Relaxed structures from a DFT study of In on Al's site near the interface of amorphous Al2O3 on amorphous InGaZn4O7

They can include metastable forms and reference structures, such as a clean host or a free molecule. Learned potentials proposed many of the starting structures, and made any amorphous part.

A periodic cell (Al51Ga11In12O155Zn44), relaxed in HSE06:
273
Lattice="11 0 0 0 11 0 0 0 25.5228" pbc="T T T"
Al 3.616 1.334 0.041
Zn 3.57 4.379 0.055
Zn 0.544 1.32 0.182
O 5.518 3.879 0.172
O 8.559 7.751 0.17
Al 10.678 4.576 0.345
Zn 2.235 6.967 0.375
Zn 10.512 7.902 0.43
Zn 5.087 8.63 0.37
Ga 6.642 0.488 0.5
O 7.001 9.72 0.568
In 7.568 5.816 0.666
O 3.2 8.834 0.778
Zn 8.616 2.283 1.417
O 2.99 5.602 1.431
O 6.006 7.194 1.418
O 3.959 1.851 1.696
O 10.429 1.542 1.826
O 6.87 1.351 2.103
O 7.77 3.967 2.059
O 10.858 4.469 2.128
O 0.869 7.593 2.09
In 7.744 8.44 2.104
In 5.72 3.183 2.263
Zn 4.46 6.512 2.377
O 8.649 6.574 2.546
Zn 1.357 5.69 2.572
Zn 2.366 8.892 2.615
Zn 10.717 10.881 2.784
O 9.536 9.345 2.931
Ga 3.053 0.95 3.045
O 1.677 10.674 3.037
Zn 0.331 2.776 3.156
O 4.867 4.86 3.299
Zn 10.486 7.684 3.53
In 8.94 4.808 3.629
O 3.792 7.901 3.617
O 6.958 9.577 3.62
Zn 6.305 0.633 3.849
O 2.175 2.435 3.791
O 4.4 10.997 3.831
O 5.542 2.529 4.352
O 1.956 5.451 4.44
Zn 5.289 8.931 4.42
In 3.434 3.846 4.631
Ga 8.638 9.999 4.577
O 10.205 3.376 4.688
O 10.269 0.145 4.769
Zn 5.756 5.698 4.821
O 0.917 8.363 4.854
O 9.961 6.287 5.005
Zn 2.603 7.299 5.072
Zn 1.008 10.307 5.183
O 7.672 0.415 5.342
O 7.58 5 5.27
O 6.346 7.355 5.526
Zn 4.253 0.452 5.716
In 0.384 4.816 5.728
O 8.923 8.611 5.753
Zn 9.418 1.537 5.918
Ga 8.12 6.846 5.878
O 4.64 4.626 6.073
O 2.4 0.205 6.191
In 6.443 3.204 6.173
O 5.093 9.729 6.179
In 10.734 7.919 6.583
O 1.81 3.573 6.655
O 3.233 7.722 6.84
Zn 6.63 10.803 6.897
O 5.363 1.447 7
Zn 1.52 1.651 7.016
O 8.185 2.44 7.137
Zn 5.303 8.115 7.195
O 0.561 6.146 7.405
Zn 2.755 9.579 7.443
O 0.73 9.448 7.48
O 10.701 1.458 7.575
O 8.74 6.894 7.695
Zn 4.682 5.103 7.959
O 6.257 4.034 8.177
Zn 2.32 6.782 8.236
O 6.767 9.665 8.441
Zn 9.716 2.847 8.536
Ga 1.976 3.822 8.512
O 5.602 6.749 8.492
Zn 4.24 1.176 8.566
Zn 0.037 10.824 8.625
Zn 7.013 2.364 8.791
Zn 7.314 5.616 8.805
O 2.551 2.102 8.866
Zn 10.261 5.707 8.946
O 3.829 10.293 8.907
O 3.113 5.114 9.093
In 8.318 8.501 9.081
O 8.796 4.457 9.32
O 0.398 3.986 9.403
O 9.49 10.111 9.661
O 5.691 1.424 9.905
O 2.375 7.707 9.871
O 8.587 2.034 10.083
Zn 5.687 10.242 10.072
O 10.477 7.115 10.248
O 1.167 10.945 10.238
O 7.536 7.076 10.353
Zn 5.524 7.263 10.351
In 2.85 9.592 10.681
Ga 8.55 0.344 10.786
In 2.149 1.677 10.951
Ga 8.432 3.677 11.089
Ga 1.102 7.239 11.081
Zn 3.469 5.109 11.231
O 4.774 8.827 11.206
Zn 10.777 9.91 11.331
Ga 5.4 2.499 11.358
O 3.689 3.18 11.431
O 6.625 3.892 11.352
Zn 0.39 4.363 11.372
O 7.13 10.44 11.372
Zn 8.973 6.926 11.664
O 3.519 0.32 11.75
O 9.592 4.936 11.822
O 4.98 6.122 11.893
O 1.682 5.714 12.033
O 1.191 8.798 12.045
O 0.693 2.602 12.12
O 9.77 0.343 12.152
O 9.326 8.636 12.545
Zn 6.475 5.291 12.779
O 8.502 2.663 12.918
Zn 4.786 7.835 12.94
Ga 10.176 1.883 13.035
Zn 7.71 9.598 13.001
O 5.633 1.703 13.118
Al 4.149 0.594 13.346
O 8.001 6.237 13.613
O 3.068 7.4 13.746
Zn 10.861 8.598 13.656
Zn 9.664 5.311 13.775
Al 1.978 6.031 14.002
Ga 7.134 2.45 14.127
Zn 1.518 2.756 14.146
Zn 4.311 3.234 14.118
O 6.375 8.341 14.095
O 3.121 1.664 14.186
O 2.761 4.428 14.236
O 0.234 6.747 14.214
O 4.381 10.082 14.229
O 10.734 3.954 14.414
O 6.203 4.089 14.357
O 0.026 1.423 14.528
O 7.252 10.672 14.612
O 0.929 9.755 14.754
Al 7.589 7.326 14.968
In 2.767 8.976 14.972
Al 5.837 9.789 15.229
Al 0.232 0.121 15.594
O 7.753 1.919 15.81
O 9.072 7.877 15.803
Al 8.053 0.213 16.049
O 1.806 6.016 15.958
Al 0.184 6.751 16.033
Al 10.812 3.858 16.132
Al 5.906 4.806 16.066
O 4.352 5.705 16.052
O 9.645 10.502 16.08
O 4.595 3.24 16.159
Al 2.969 4.467 16.151
O 6.815 6.412 16.232
O 1.526 3.279 16.286
O 5.331 0.179 16.561
O 10.115 5.486 16.641
O 6.348 8.915 16.7
O 3.227 8.354 16.827
O 0.95 0.559 17.048
O 7.396 4.201 16.999
Al 9.74 8.988 16.975
Al 4.858 1.799 17.136
O 0.348 8.216 17.075
O 9.856 2.951 17.237
Al 1.644 2.018 17.532
Al 7.969 2.59 17.538
Al 3.524 6.504 17.463
Al 8.571 5.38 17.576
O 7.677 0.009 17.785
Al 6.413 7.463 17.8
O 3.07 4.728 17.944
O 3.3 1.545 17.963
Al 1.876 8.595 17.994
Al 6.039 10.238 17.987
O 6.173 2.37 18.233
O 5.033 6.551 18.477
O 7.779 6.608 18.582
O 2.382 7.107 18.698
O 9.465 9.426 18.678
O 1.097 2.936 18.934
O 2.203 10.051 18.879
O 8.816 1.893 19.057
Al 10.209 3.079 19.102
O 9.159 4.571 19.128
O 5.959 8.818 19.087
Al 8.909 0.133 19.237
O 5.071 0.135 19.337
Al 3.314 0.356 19.274
Al 2.499 4.173 19.485
Al 5.728 3.106 19.75
O 3.93 3.112 20.122
O 6.45 4.693 20.093
O 1.138 5.255 20.118
Al 5.189 5.93 20.116
O 0.728 8.419 20.112
Al 9.994 8.508 20.071
Al 8.175 5.628 20.172
O 10.659 0.242 20.28
Al 2.036 6.908 20.392
Al 1.166 10.157 20.444
O 9.332 6.997 20.48
Al 5.032 8.638 20.583
O 7.747 10.815 20.575
O 3.572 5.573 20.682
O 2.43 0.441 20.814
Al 6.091 0.344 20.865
O 10.531 3.007 20.948
O 3.307 8.318 21.002
O 5.879 2.062 21.167
O 5.851 7.162 21.214
Al 0.577 4.315 21.455
Al 10.735 1.412 21.681
O 9.518 9.182 21.657
O 5.284 9.988 21.666
Al 4.222 2.631 21.866
O 8.377 5.547 22.039
O 2.2 3.727 22.08
O 1.829 6.628 22.171
Al 9.027 7.293 22.201
Al 8.402 10.483 22.236
O 0.944 10.062 22.367
O 9.226 1.123 22.535
Al 3.287 5.321 22.542
Al 2.339 0.315 22.601
O 3.945 1.144 22.796
O 4.709 4.071 22.84
Al 2.979 8.058 22.77
O 6.832 0.313 23.007
O 1.047 1.603 22.96
O 10.786 4.79 22.98
O 7.631 7.929 23.017
Al 5.973 7.212 23.098
O 4.21 6.815 23.189
O 10.436 7.484 23.282
O 7.553 3.374 23.406
Al 8.952 4.577 23.352
Al 10.612 9.3 23.377
Al 5.062 10.561 23.39
O 3.251 9.837 23.495
Al 7.889 1.654 23.552
Al 0.813 6.343 23.672
Al 1.639 3.255 23.799
O 8.963 9.94 23.899
Al 6.042 4.21 24.011
O 2.271 5.081 24.107
O 5.749 8.861 24.089
O 6.538 5.87 24.221
O 1.931 7.862 24.233
Al 7.698 8.884 24.555
O 3.008 2.728 24.782
Al 2.115 9.562 25.011
O 5.043 0.398 25.088
O 0.385 3.155 25.116
O 9.07 4.733 25.13
O 0.294 9.535 25.086
O 8.011 1.466 25.272
O 0.334 6.143 25.432
O 2.171 0.31 25.504

A periodic cell (Al51Ga11In12O155Zn44, charge +2), relaxed in HSE06:
273
Lattice="11 0 0 0 11 0 0 0 25.5228" pbc="T T T"
Al 3.622 1.319 0.026
Zn 0.565 1.339 0.135
Zn 3.571 4.311 0.08
Zn 2.397 6.817 0.144
O 5.511 3.851 0.182
O 8.578 7.766 0.204
Al 10.689 4.596 0.331
Zn 5.096 8.641 0.385
Ga 6.661 0.499 0.48
Zn 10.558 7.891 0.458
O 7.008 9.728 0.59
In 7.583 5.852 0.681
O 3.192 8.765 0.742
Zn 8.633 2.318 1.383
O 3.006 5.591 1.434
O 6.018 7.225 1.467
O 3.962 1.86 1.684
O 10.452 1.574 1.811
O 6.892 1.36 2.086
O 7.783 3.995 2.062
O 10.861 4.495 2.123
In 7.762 8.477 2.123
O 0.807 7.621 2.164
In 5.747 3.192 2.256
Zn 4.466 6.506 2.379
Zn 1.349 5.752 2.53
Zn 2.349 8.856 2.538
O 8.633 6.615 2.61
Zn 10.7 10.909 2.729
Ga 3.054 0.966 3.017
O 9.54 9.384 2.992
O 1.683 10.671 3.022
Zn 0.331 2.813 3.157
O 4.875 4.858 3.334
In 8.957 4.829 3.633
Zn 10.482 7.704 3.597
O 3.792 7.914 3.616
O 6.976 9.638 3.67
O 4.399 0.012 3.837
Zn 6.34 0.628 3.817
O 2.184 2.44 3.801
O 5.63 2.481 4.33
Zn 5.285 8.939 4.374
O 1.945 5.503 4.452
In 3.387 3.905 4.617
Ga 8.686 10.03 4.62
O 10.231 3.429 4.71
O 10.299 0.197 4.788
Zn 5.771 5.728 4.846
O 0.949 8.428 4.951
Zn 1.093 10.387 5.022
O 9.948 6.341 5.051
Zn 2.619 7.343 5.086
O 7.582 5.015 5.282
O 7.717 0.443 5.413
O 6.369 7.387 5.574
Zn 4.248 0.524 5.691
In 0.387 4.867 5.765
O 8.942 8.675 5.835
Ga 8.169 6.874 5.887
Zn 9.466 1.488 6.022
In 6.473 3.203 6.118
O 4.666 4.574 6.065
O 5.085 9.756 6.135
O 2.4 0.223 6.18
O 1.792 3.581 6.703
In 10.769 8.034 6.663
O 3.338 7.748 6.869
Zn 6.61 10.831 6.908
O 5.352 1.457 6.995
Zn 1.522 1.646 7.058
O 8.198 2.446 7.149
Zn 5.356 8.203 7.24
O 0.591 6.223 7.42
Zn 2.747 9.604 7.399
O 10.719 1.431 7.66
O 8.754 6.916 7.72
O 0.818 9.403 7.743
Zn 4.706 5.074 7.931
O 6.342 4.073 8.141
Zn 2.335 6.812 8.252
O 5.649 6.718 8.435
O 6.599 9.511 8.359
Zn 4.225 1.223 8.595
Ga 2.007 3.8 8.564
Zn 9.885 2.863 8.658
Zn 7.128 2.401 8.782
Zn 7.398 5.653 8.752
O 3.849 10.304 8.842
Zn 0.131 10.806 8.863
O 2.523 2.074 8.959
Zn 10.336 5.787 8.996
O 3.16 5.117 9.063
In 8.301 8.539 9.068
O 8.854 4.482 9.277
O 0.432 4.062 9.442
O 9.347 10.242 9.395
O 5.782 1.492 9.818
O 2.441 7.664 9.917
O 8.667 2.066 10.147
Zn 5.64 10.307 10.099
O 7.583 7.076 10.325
Zn 5.575 7.239 10.312
O 10.55 7.142 10.362
O 1.153 10.988 10.541
In 2.879 9.608 10.607
Ga 8.642 0.3 10.722
Ga 8.434 3.747 11.027
O 4.829 8.799 11.135
In 2.226 1.71 11.209
Zn 3.454 5.188 11.18
Ga 1.171 7.316 11.189
Ga 5.422 2.515 11.296
O 6.642 3.906 11.324
O 7.166 10.434 11.278
O 3.748 3.267 11.404
Zn 0.382 4.457 11.431
O 3.875 0.331 11.453
Zn 9.003 6.967 11.698
O 9.549 4.97 11.826
O 5.007 6.135 11.822
O 0.552 2.662 12.104
O 1.705 5.746 12.092
O 9.686 0.335 12.227
O 1.558 8.825 12.173
Zn 0.087 10.046 12.153
O 9.305 8.674 12.608
Zn 6.41 5.26 12.786
Zn 4.806 7.858 12.897
Ga 10.088 1.917 13.008
Zn 7.637 9.674 12.992
O 5.591 1.748 13.099
O 8.492 2.848 13.079
Al 4.165 0.555 13.163
O 2.823 1.609 13.486
O 7.933 6.226 13.626
Zn 9.278 4.887 13.784
O 3.256 7.286 13.818
Zn 4.211 3.167 13.943
Al 2.072 6.017 14.048
O 6.334 8.408 14.036
O 4.261 10.117 14.127
Ga 7.064 2.395 14.187
Zn 1.409 2.828 14.151
O 2.735 4.374 14.244
Zn 10.297 8.416 14.195
O 6.187 4.062 14.394
O 0.599 9.964 14.382
O 10.857 4.295 14.495
O 0.597 7.028 14.476
O 10.819 1.652 14.614
In 2.426 8.999 14.567
O 7.104 10.734 14.595
Al 7.516 7.409 14.918
Al 5.656 9.8 15.238
Al 0.083 0.22 15.516
O 8.999 8.04 15.69
O 7.702 1.9 15.854
O 4.234 2.818 15.892
Al 6.098 4.91 16.01
Al 7.909 0.173 16.085
O 4.445 5.409 16.143
O 9.553 10.556 16.108
Al 10.85 3.933 16.188
Al 3.044 4.218 16.163
O 2.043 5.91 16.152
O 6.766 6.521 16.177
Al 0.494 6.715 16.227
O 1.49 3.203 16.294
O 3.089 8.698 16.457
O 5.282 0.133 16.571
O 6.323 8.927 16.673
O 10.262 5.593 16.792
O 0.978 0.485 16.914
O 7.51 4.278 16.943
O 0.352 8.295 17.047
Al 9.728 9.027 16.989
Al 4.764 1.727 17.118
O 9.825 3.057 17.252
Al 1.609 1.931 17.546
Al 7.96 2.626 17.515
Al 3.486 6.229 17.485
Al 8.715 5.362 17.676
Al 6.389 7.461 17.782
Al 1.991 8.738 17.786
O 7.614 10.983 17.829
O 3.257 1.506 18.03
O 3.123 4.517 18.009
Al 5.997 10.21 17.998
O 6.093 2.466 18.121
O 5.008 6.52 18.44
O 7.779 6.595 18.542
O 2.418 7.2 18.55
O 9.454 9.421 18.687
O 1.051 2.855 18.945
O 2.193 10.049 18.901
O 8.796 1.884 19.013
Al 10.193 3.061 19.137
O 5.923 8.785 19.072
Al 8.884 0.124 19.239
O 9.152 4.56 19.223
Al 3.316 0.335 19.333
O 5.081 0.139 19.355
Al 2.486 4.077 19.565
Al 5.697 3.094 19.709
O 1.123 5.26 20.036
O 6.424 4.681 20.069
Al 5.17 5.92 20.091
Al 9.986 8.5 20.084
O 3.924 3.042 20.191
Al 8.116 5.636 20.203
O 0.711 8.383 20.17
O 10.657 0.24 20.282
Al 2.007 6.944 20.29
O 9.28 7.004 20.481
Al 1.157 10.127 20.458
O 3.553 5.551 20.637
Al 5.029 8.618 20.583
O 7.756 10.8 20.587
O 2.423 0.408 20.848
Al 6.11 0.325 20.885
O 10.519 3.02 20.972
O 3.299 8.306 20.954
O 5.95 2.061 21.134
O 5.849 7.137 21.202
Al 0.52 4.394 21.427
Al 10.749 1.415 21.685
O 9.508 9.179 21.668
O 5.295 9.96 21.67
Al 4.343 2.588 21.893
O 2.12 3.798 22.056
O 8.321 5.567 22.059
O 1.806 6.614 22.116
Al 8.999 7.31 22.205
Al 8.412 10.488 22.247
O 0.933 10.061 22.393
O 9.235 1.127 22.538
Al 3.259 5.323 22.502
Al 2.345 0.307 22.618
Al 2.948 8.059 22.713
O 3.982 1.121 22.8
O 4.704 4.064 22.846
O 6.829 0.323 22.998
O 1.065 1.604 22.968
O 10.744 4.848 22.966
O 7.612 7.931 23.038
Al 5.956 7.215 23.104
O 4.186 6.827 23.161
O 10.4 7.494 23.295
O 7.542 3.39 23.42
Al 8.93 4.603 23.359
Al 10.603 9.302 23.398
Al 5.067 10.539 23.394
Al 7.892 1.669 23.537
O 3.252 9.828 23.486
Al 0.772 6.363 23.628
Al 1.636 3.263 23.764
O 8.957 9.947 23.914
Al 6.033 4.222 24.027
O 2.294 5.103 24.112
O 5.747 8.862 24.109
O 1.898 7.872 24.171
O 6.501 5.887 24.263
Al 7.704 8.882 24.571
O 2.992 2.705 24.761
Al 2.109 9.541 24.996
O 5.051 0.383 25.097
O 0.384 3.177 25.088
O 9.07 4.761 25.139
O 0.292 9.532 25.109
O 8.027 1.476 25.259
O 0.374 6.154 25.429
O 2.182 0.288 25.518

A periodic cell (Al51Ga11In12O155Zn44, charge -1, net moment 1 μB), relaxed in HSE06:
273
Lattice="11 0 0 0 11 0 0 0 25.5228" pbc="T T T"
Al 3.612 1.331 0.022
Zn 3.559 4.374 0.058
Zn 0.54 1.324 0.184
O 5.504 3.869 0.158
O 8.554 7.745 0.162
Al 10.67 4.57 0.34
Zn 2.209 6.976 0.397
Zn 5.079 8.621 0.373
Ga 6.631 0.479 0.501
Zn 10.5 7.892 0.45
O 6.997 9.712 0.565
In 7.556 5.801 0.674
O 3.192 8.844 0.771
Zn 8.603 2.273 1.42
O 2.983 5.599 1.424
O 5.991 7.191 1.409
O 3.95 1.839 1.676
O 10.417 1.528 1.804
O 7.748 3.956 2.043
O 6.859 1.341 2.098
O 10.854 4.455 2.118
O 0.873 7.583 2.082
In 7.738 8.426 2.11
In 5.704 3.177 2.272
Zn 4.455 6.499 2.385
O 8.619 6.547 2.522
Zn 1.356 5.664 2.585
Zn 2.374 8.885 2.62
Zn 10.702 10.871 2.767
O 9.54 9.319 2.934
Ga 3.055 0.951 3.042
O 1.676 10.669 3.015
Zn 0.319 2.76 3.158
O 4.852 4.85 3.307
Zn 10.509 7.678 3.541
In 8.924 4.791 3.624
O 3.795 7.9 3.617
O 6.968 9.578 3.624
O 2.166 2.424 3.786
O 4.401 10.99 3.822
Zn 6.315 0.632 3.855
O 5.544 2.514 4.358
Zn 5.291 8.937 4.419
O 1.944 5.453 4.452
Ga 8.651 9.995 4.59
O 10.182 3.35 4.688
In 3.414 3.839 4.668
O 10.279 0.14 4.755
Zn 5.759 5.697 4.818
O 0.937 8.381 4.853
O 9.945 6.306 4.99
Zn 2.608 7.285 5.078
Zn 1.045 10.334 5.115
O 7.686 0.42 5.34
O 7.578 4.99 5.272
O 6.359 7.359 5.515
Zn 4.263 0.469 5.708
In 0.363 4.806 5.743
O 8.925 8.634 5.804
Zn 9.43 1.567 5.889
Ga 8.135 6.845 5.873
O 4.657 4.63 6.083
O 2.408 0.2 6.184
In 6.451 3.21 6.176
O 5.1 9.737 6.182
In 10.762 7.946 6.583
O 1.84 3.571 6.651
O 3.248 7.717 6.844
Zn 6.641 10.812 6.895
O 5.371 1.451 7.006
Zn 1.524 1.652 7.002
O 8.189 2.433 7.147
Zn 5.301 8.101 7.172
O 0.569 6.162 7.411
Zn 2.773 9.584 7.432
O 10.709 1.454 7.572
O 0.769 9.417 7.553
O 8.721 6.862 7.701
Zn 4.69 5.107 7.964
O 6.262 4.033 8.198
Zn 2.321 6.793 8.246
Zn 9.719 2.851 8.522
Ga 1.987 3.823 8.51
O 5.608 6.758 8.493
O 6.781 9.701 8.458
Zn 4.244 1.179 8.562
Zn 0.045 10.828 8.624
Zn 7.018 2.353 8.79
Zn 7.325 5.615 8.793
O 2.561 2.103 8.881
Zn 10.272 5.707 8.932
O 3.838 10.295 8.914
In 8.318 8.496 9.04
O 3.123 5.112 9.109
O 8.808 4.456 9.335
O 0.413 3.984 9.414
O 9.494 10.098 9.67
O 5.691 1.429 9.913
O 2.417 7.684 9.905
O 8.6 2.028 10.093
Zn 5.693 10.249 10.078
O 10.502 7.095 10.262
Zn 5.534 7.274 10.349
O 1.169 10.946 10.252
O 7.544 7.091 10.353
In 2.855 9.594 10.675
Ga 8.552 0.332 10.781
In 2.153 1.681 10.952
Ga 8.443 3.677 11.086
Ga 1.123 7.227 11.096
Zn 3.478 5.114 11.212
O 4.782 8.834 11.216
Zn 10.779 9.888 11.313
Ga 5.406 2.5 11.363
O 6.639 3.883 11.374
Zn 0.393 4.364 11.371
O 7.12 10.467 11.397
O 3.699 3.185 11.471
Zn 8.987 6.926 11.644
O 3.518 0.322 11.758
O 9.595 4.935 11.836
O 4.988 6.123 11.893
O 0.69 2.596 12.131
O 1.69 5.705 12.059
O 1.194 8.792 12.054
O 9.768 0.31 12.161
O 9.321 8.618 12.562
Zn 6.484 5.295 12.779
O 8.521 2.666 12.939
Zn 4.786 7.832 12.936
Ga 10.178 1.85 13.02
Zn 7.711 9.595 13.001
O 5.632 1.706 13.134
Al 4.143 0.6 13.352
O 8.001 6.231 13.633
Zn 10.863 8.607 13.658
Zn 9.665 5.315 13.779
O 3.077 7.398 13.761
Al 1.984 6.027 14.007
Ga 7.14 2.452 14.128
Zn 1.513 2.773 14.141
Zn 4.31 3.236 14.097
O 6.368 8.34 14.1
O 3.109 1.666 14.193
O 0.257 6.771 14.243
O 4.377 10.09 14.236
O 2.772 4.431 14.256
O 10.797 4.022 14.434
O 6.206 4.09 14.36
O 10.995 1.464 14.554
O 7.252 10.665 14.62
O 0.928 9.788 14.741
Al 7.584 7.33 14.972
In 2.757 8.988 14.962
Al 5.832 9.786 15.229
Al 0.229 0.143 15.595
O 7.75 1.918 15.818
O 9.048 7.896 15.817
O 1.832 6.019 15.991
Al 8.05 0.212 16.054
Al 10.831 3.875 16.146
Al 5.912 4.806 16.061
O 4.362 5.7 16.059
Al 0.213 6.749 16.051
O 9.648 10.515 16.087
O 4.594 3.235 16.157
Al 2.99 4.45 16.161
O 6.818 6.413 16.24
O 1.537 3.278 16.302
O 5.331 0.182 16.566
O 10.126 5.504 16.665
O 6.32 8.912 16.704
O 3.222 8.366 16.819
O 7.401 4.205 16.996
Al 9.741 8.996 16.973
O 0.952 0.563 17.052
Al 4.858 1.799 17.136
O 0.352 8.23 17.069
O 9.861 2.965 17.236
Al 1.648 2.019 17.544
Al 7.973 2.598 17.534
Al 3.504 6.502 17.451
Al 8.568 5.391 17.576
Al 6.402 7.463 17.802
O 7.674 10.995 17.787
O 3.304 1.542 17.969
O 3.082 4.72 17.956
Al 1.88 8.607 17.987
Al 6.033 10.236 17.99
O 6.176 2.371 18.231
O 5.014 6.565 18.478
O 7.765 6.607 18.59
O 2.367 7.11 18.689
O 9.47 9.425 18.678
O 1.096 2.935 18.944
O 2.203 10.054 18.884
O 8.82 1.888 19.044
Al 10.207 3.082 19.101
O 9.147 4.569 19.128
O 5.964 8.819 19.093
Al 8.908 0.129 19.235
O 5.072 0.136 19.345
Al 3.317 0.357 19.284
Al 2.503 4.178 19.5
Al 5.725 3.099 19.748
O 3.93 3.099 20.125
O 6.439 4.69 20.085
O 1.125 5.261 20.108
Al 5.178 5.925 20.107
O 0.725 8.42 20.117
Al 9.992 8.505 20.071
Al 8.164 5.628 20.171
O 10.658 0.243 20.279
Al 2.023 6.912 20.385
Al 1.163 10.157 20.45
O 9.331 6.993 20.475
Al 5.029 8.629 20.581
O 7.749 10.813 20.572
O 3.561 5.562 20.67
O 2.429 0.435 20.82
Al 6.095 0.337 20.88
O 10.517 3.01 20.945
O 3.304 8.308 20.994
O 5.885 2.06 21.166
O 5.847 7.152 21.208
Al 0.562 4.322 21.448
Al 10.729 1.415 21.678
O 9.513 9.18 21.652
O 5.281 9.976 21.663
Al 4.23 2.621 21.866
O 8.365 5.547 22.032
O 2.185 3.732 22.063
O 1.823 6.627 22.163
Al 9.022 7.291 22.198
Al 8.401 10.48 22.235
O 0.935 10.063 22.371
O 9.22 1.122 22.532
Al 3.277 5.314 22.535
Al 2.332 0.314 22.61
O 3.945 1.135 22.791
O 4.703 4.068 22.827
Al 2.975 8.049 22.767
O 1.043 1.607 22.945
O 6.825 0.309 22.987
O 10.772 4.797 22.968
O 7.626 7.929 23.009
Al 5.969 7.205 23.095
O 4.206 6.806 23.176
Al 8.94 4.577 23.348
O 10.433 7.481 23.271
O 7.543 3.371 23.393
Al 10.607 9.293 23.384
Al 5.056 10.543 23.389
Al 7.879 1.651 23.547
O 3.248 9.824 23.481
Al 0.809 6.34 23.671
Al 1.633 3.256 23.788
O 8.957 9.936 23.896
Al 6.032 4.206 24.007
O 2.261 5.075 24.095
O 5.742 8.851 24.085
O 6.536 5.864 24.209
O 1.931 7.851 24.231
Al 7.694 8.876 24.557
O 3.007 2.727 24.762
Al 2.108 9.555 25.003
O 5.037 0.387 25.076
O 0.381 3.155 25.099
O 9.062 4.727 25.121
O 0.288 9.519 25.087
O 7.994 1.459 25.263
O 2.162 0.313 25.449
O 0.323 6.138 25.424
